Relaxed crystal structures

BaZn2Al5 (Immm), relaxed in r2SCAN:
{"group": "Immm", "cell": {"a": 4.264, "b": 7.338, "c": 10.189}, "sites": [["Ba", "2a", 0, 0, 0], ["Zn", "4j", 0.5, 0, 0.2527], ["Al", "2d", 0.5, 0, 0.5], ["Al", "8l", 0, 0.182, 0.3577]]}

LiHf2Al5 (Pbam), relaxed in r2SCAN:
{"group": "Pbam", "cell": {"a": 5.737, "b": 11.469, "c": 4.06}, "sites": [["Hf", "4g", 0.2388, 0.3704, 0], ["Li", "2b", 0, 0, 0.5], ["Al", "2d", 0, 0.5, 0.5], ["Al", "4g", 0.2382, 0.1201, 0], ["Al", "4h", 0.0067, 0.7522, 0.5]]}

MgHf2Al5 (Pbam), relaxed in r2SCAN:
{"group": "Pbam", "cell": {"a": 5.799, "b": 11.592, "c": 4.112}, "sites": [["Hf", "4g", 0.2385, 0.3705, 0], ["Mg", "2b", 0, 0, 0.5], ["Al", "2d", 0, 0.5, 0.5], ["Al", "4g", 0.2438, 0.1233, 0], ["Al", "4h", 0.0085, 0.7488, 0.5]]}

W2CuAl5 (P4/mmm), relaxed in r2SCAN:
{"group": "P4/mmm", "cell": {"a": 3.757, "c": 8.175}, "sites": [["W", "1a", 0, 0, 0], ["W", "1d", 0.5, 0.5, 0.5], ["Cu", "1b", 0, 0, 0.5], ["Al", "1c", 0.5, 0.5, 0], ["Al", "4i", 0, 0.5, 0.261]]}

CaCu2Al5 (Immm), relaxed in r2SCAN:
{"group": "Immm", "cell": {"a": 3.953, "b": 7.219, "c": 9.58}, "sites": [["Ca", "2a", 0, 0, 0], ["Cu", "4j", 0.5, 0, 0.2519], ["Al", "2d", 0.5, 0, 0.5], ["Al", "8l", 0, 0.1872, 0.3464]]}

ThCu2Al5 (Immm), relaxed in r2SCAN:
{"group": "Immm", "cell": {"a": 3.992, "b": 7.11, "c": 9.623}, "sites": [["Th", "2a", 0, 0, 0], ["Cu", "4j", 0.5, 0, 0.2522], ["Al", "2d", 0.5, 0, 0.5], ["Al", "8l", 0, 0.1879, 0.3487]]}

Li2MgAl5 (I4/mmm), relaxed in r2SCAN:
{"group": "I4/mmm", "cell": {"a": 5.665, "c": 8.355}, "sites": [["Li", "4c", 0, 0.5, 0], ["Mg", "2a", 0, 0, 0], ["Al", "2b", 0, 0, 0.5], ["Al", "8f", 0.25, 0.25, 0.25]]}
